Relaxed structures: Pm-3m TiRu(100) on P42/mnm MgSb2O6(100)

9 cells of TiRu(100) on 2 of MgSb2O6(100), with [001] along [001]; the film is strained by +1.2% and +0.7% in the plane and −0.1% along its normal. The learned potential PET-MAD placed the film on the substrate, for up to three pairs of terminations. DFT then relaxed up to 6 Å on each side of the interface, with the rest of the substrate held and the rest of the film rigid, and the same atoms of each slab alone.

The interface (16 Mg, 96 O, 36 Ru, 32 Sb and 36 Ti atoms), relaxed in r2SCAN+rVV10:
216
Lattice="0 9.2538 0 -9.3006 0 0 0 0 44.8" pbc="T T F"
O -6.383 2.961 7.081
O -1.733 2.961 7.081
O -6.38 6.292 7.082
O -1.729 6.292 7.082
O -6.156 0 7.211
O -1.505 0 7.211
Mg -6.933 4.627 8.055
Mg -2.282 4.627 8.055
Sb -6.891 1.557 8.189
Sb -2.241 1.557 8.189
Sb -6.89 7.695 8.189
Sb -2.24 7.695 8.189
O -7.99 0 8.915
O -3.34 0 8.915
O -8.031 3.017 9.027
O -3.381 3.017 9.027
O -8.033 6.237 9.025
O -3.382 6.237 9.025
O -5.605 4.627 9.632
O -0.955 4.627 9.632
O -5.622 1.556 9.666
O -0.971 1.556 9.666
O -5.623 7.698 9.667
O -0.973 7.698 9.667
Mg -9.277 0 10.544
Mg -4.627 0 10.544
Sb -4.665 3.082 10.517
Sb -0.014 3.082 10.517
Sb -4.665 6.173 10.516
Sb -0.015 6.173 10.516
O -8.358 1.589 11.427
O -3.708 1.589 11.427
O -8.414 4.628 11.394
O -3.764 4.628 11.394
O -8.358 7.665 11.427
O -3.708 7.665 11.427
O -6.045 3.043 11.944
O -1.395 3.043 11.944
O -6.044 6.211 11.946
O -1.394 6.211 11.946
O -6.079 0.001 11.982
O -1.429 0.001 11.982
Sb -6.975 1.55 12.86
Sb -2.325 1.55 12.86
Mg -6.975 4.627 12.86
Mg -2.325 4.627 12.86
Sb -6.975 7.703 12.86
Sb -2.325 7.703 12.86
O -7.864 0 13.748
O -3.213 0 13.748
O -7.896 3.041 13.781
O -3.246 3.041 13.781
O -7.896 6.212 13.781
O -3.246 6.212 13.781
O -5.571 1.585 14.264
O -0.921 1.585 14.264
O -5.539 4.627 14.297
O -0.888 4.627 14.297
O -5.571 7.668 14.264
O -0.921 7.668 14.264
Mg -4.65 0 15.185
Mg 0 0 15.185
Sb -4.65 3.076 15.185
Sb 0 3.076 15.185
Sb -4.65 6.177 15.185
Sb 0 6.177 15.185
O -8.38 1.585 16.106
O -3.729 1.585 16.106
O -8.412 4.627 16.074
O -3.762 4.627 16.074
O -8.38 7.668 16.106
O -3.729 7.668 16.106
O -6.087 0 16.622
O -1.437 0 16.622
O -6.055 3.041 16.59
O -1.404 3.041 16.59
O -6.055 6.212 16.59
O -1.404 6.212 16.59
Sb -6.975 1.55 17.511
Sb -2.325 1.55 17.511
Mg -6.975 4.627 17.511
Mg -2.325 4.627 17.511
Sb -6.975 7.703 17.511
Sb -2.325 7.703 17.511
O -7.864 0 18.399
O -3.213 0 18.399
O -7.896 3.041 18.431
O -3.246 3.041 18.431
O -7.896 6.212 18.431
O -3.246 6.212 18.431
O -5.571 1.585 18.915
O -0.921 1.585 18.915
O -5.539 4.627 18.947
O -0.888 4.627 18.947
O -5.571 7.668 18.915
O -0.921 7.668 18.915
Mg -4.65 0 19.836
Mg 0 0 19.836
Sb -4.65 3.076 19.836
Sb 0 3.076 19.836
Sb -4.65 6.177 19.836
Sb 0 6.177 19.836
O -8.417 4.623 20.727
O -3.77 4.625 20.723
O -8.388 1.591 20.791
O -3.737 1.59 20.77
O -8.379 7.666 20.779
O -3.733 7.663 20.767
O -6.065 3.019 21.243
O -1.41 3.02 21.236
O -6.066 6.227 21.235
O -1.408 6.227 21.23
O -6.071 9.252 21.318
O -1.414 9.251 21.302
Sb -2.324 1.546 22.157
Sb -6.972 1.55 22.179
Mg -7.005 4.628 22.162
Mg -2.361 4.631 22.151
Sb -6.966 7.694 22.179
Sb -2.322 7.694 22.166
O -3.227 0 23.009
O -3.23 3.006 23.133
O -3.231 6.246 23.127
O -7.916 6.259 23.142
O -7.851 9.249 23.082
O -7.887 2.993 23.187
O -5.505 4.622 23.415
O -0.8 4.62 23.366
O -0.981 1.547 23.669
O -5.654 1.556 23.686
O -5.644 7.673 23.681
O -0.972 7.707 23.655
Mg -9.236 0.009 24.449
Mg -4.575 9.246 24.409
Sb -4.679 3.092 24.513
Sb -0.098 3.127 24.482
Sb -4.686 6.13 24.541
Sb -0.053 6.156 24.514
O -3.775 1.436 25.527
O -3.796 7.855 25.557
O -8.551 1.346 25.857
O -2.305 4.553 25.939
O -6.907 5.972 25.89
O -8.759 7.918 25.858
Ti -3.738 4.565 27.145
Ti -7.155 7.487 27.07
Ti -7.163 1.464 27.241
Ti -0.932 4.583 27.172
Ti -3.838 1.449 27.343
Ti -0.611 1.536 27.342
Ti -6.913 4.71 27.257
Ti -3.844 7.689 27.354
Ti -0.654 7.71 27.386
Ru -5.415 3.028 28.699
Ru -5.458 9.19 28.701
Ru -8.502 3.044 28.763
Ru -2.292 3.043 28.775
Ru -8.498 6.139 28.779
Ru -5.403 6.098 28.757
Ru -2.293 6.127 28.785
Ru -8.521 9.231 28.844
Ru -2.277 9.213 28.788
Ti -6.932 1.509 30.327
Ti -3.872 1.502 30.342
Ti -6.941 4.569 30.334
Ti -3.87 4.577 30.3
Ti -0.756 4.582 30.341
Ti -6.942 7.659 30.316
Ti -0.761 1.511 30.379
Ti -3.871 7.671 30.358
Ti -0.768 7.665 30.398
Ru -8.504 3.043 31.814
Ru -5.408 3.037 31.802
Ru -2.316 3.041 31.814
Ru -8.505 6.119 31.815
Ru -5.411 6.122 31.812
Ru -2.315 6.122 31.817
Ru -8.503 9.209 31.828
Ru -5.411 9.209 31.799
Ru -2.319 9.212 31.818
Ti -6.96 1.497 33.386
Ti -3.86 1.497 33.386
Ti -0.76 1.497 33.386
Ti -6.96 4.582 33.386
Ti -3.86 4.582 33.386
Ti -0.76 4.582 33.386
Ti -6.96 7.666 33.386
Ti -3.86 7.666 33.386
Ti -0.76 7.666 33.386
Ru -8.509 3.04 34.84
Ru -5.408 3.04 34.84
Ru -2.308 3.04 34.84
Ru -8.509 6.125 34.84
Ru -5.408 6.125 34.84
Ru -2.308 6.125 34.84
Ru -8.509 9.209 34.84
Ru -5.408 9.209 34.84
Ru -2.308 9.209 34.84
Ti -6.96 1.496 36.489
Ti -3.86 1.496 36.489
Ti -0.759 1.496 36.489
Ti -6.96 4.581 36.489
Ti -3.86 4.581 36.489
Ti -0.759 4.581 36.489
Ti -6.96 7.665 36.489
Ti -3.86 7.665 36.489
Ti -0.759 7.665 36.489
Ru -8.508 3.04 37.704
Ru -5.407 3.04 37.704
Ru -2.307 3.04 37.704
Ru -8.508 6.125 37.704
Ru -5.407 6.125 37.704
Ru -2.307 6.125 37.704
Ru -8.508 9.209 37.704
Ru -5.407 9.209 37.704
Ru -2.307 9.209 37.704

The strained slab of Pm-3m TiRu(100) alone (36 Ru and 36 Ti atoms), relaxed in r2SCAN+rVV10:
72
Lattice="0 9.2538 0 -9.3006 0 0 0 0 24" pbc="T T F"
Ti -6.981 1.494 6.864
Ti -3.88 1.494 6.864
Ti -0.78 1.494 6.864
Ti -6.981 4.578 6.864
Ti -3.88 4.578 6.864
Ti -0.78 4.578 6.864
Ti -6.981 7.663 6.864
Ti -3.88 7.663 6.864
Ti -0.78 7.663 6.864
Ru -8.531 3.037 8.217
Ru -5.431 3.037 8.217
Ru -2.33 3.037 8.217
Ru -8.531 6.121 8.217
Ru -5.431 6.121 8.217
Ru -2.33 6.121 8.217
Ru -8.531 9.206 8.217
Ru -5.431 9.206 8.217
Ru -2.33 9.206 8.217
Ti -6.981 1.494 9.83
Ti -3.881 1.494 9.83
Ti -0.781 1.494 9.83
Ti -6.981 4.578 9.83
Ti -3.881 4.578 9.83
Ti -0.781 4.578 9.83
Ti -6.981 7.663 9.83
Ti -3.881 7.663 9.83
Ti -0.781 7.663 9.83
Ru -8.532 3.036 11.291
Ru -5.431 3.036 11.291
Ru -2.331 3.036 11.291
Ru -8.532 6.121 11.291
Ru -5.431 6.121 11.291
Ru -2.331 6.121 11.291
Ru -8.532 9.205 11.291
Ru -5.431 9.205 11.291
Ru -2.331 9.205 11.291
Ti -6.982 1.494 12.857
Ti -3.882 1.494 12.857
Ti -0.782 1.494 12.857
Ti -6.982 4.579 12.857
Ti -3.882 4.579 12.857
Ti -0.782 4.579 12.857
Ti -6.982 7.663 12.857
Ti -3.882 7.663 12.857
Ti -0.782 7.663 12.857
Ru -8.53 3.037 14.31
Ru -5.43 3.037 14.31
Ru -2.33 3.037 14.31
Ru -8.53 6.122 14.31
Ru -5.43 6.122 14.31
Ru -2.33 6.122 14.31
Ru -8.53 9.206 14.31
Ru -5.43 9.206 14.31
Ru -2.33 9.206 14.31
Ti -6.982 1.493 15.96
Ti -3.881 1.493 15.96
Ti -0.781 1.493 15.96
Ti -6.982 4.578 15.96
Ti -3.881 4.578 15.96
Ti -0.781 4.578 15.96
Ti -6.982 7.662 15.96
Ti -3.881 7.662 15.96
Ti -0.781 7.662 15.96
Ru -8.529 3.037 17.175
Ru -5.429 3.037 17.175
Ru -2.329 3.037 17.175
Ru -8.529 6.122 17.175
Ru -5.429 6.122 17.175
Ru -2.329 6.122 17.175
Ru -8.529 9.206 17.175
Ru -5.429 9.206 17.175
Ru -2.329 9.206 17.175
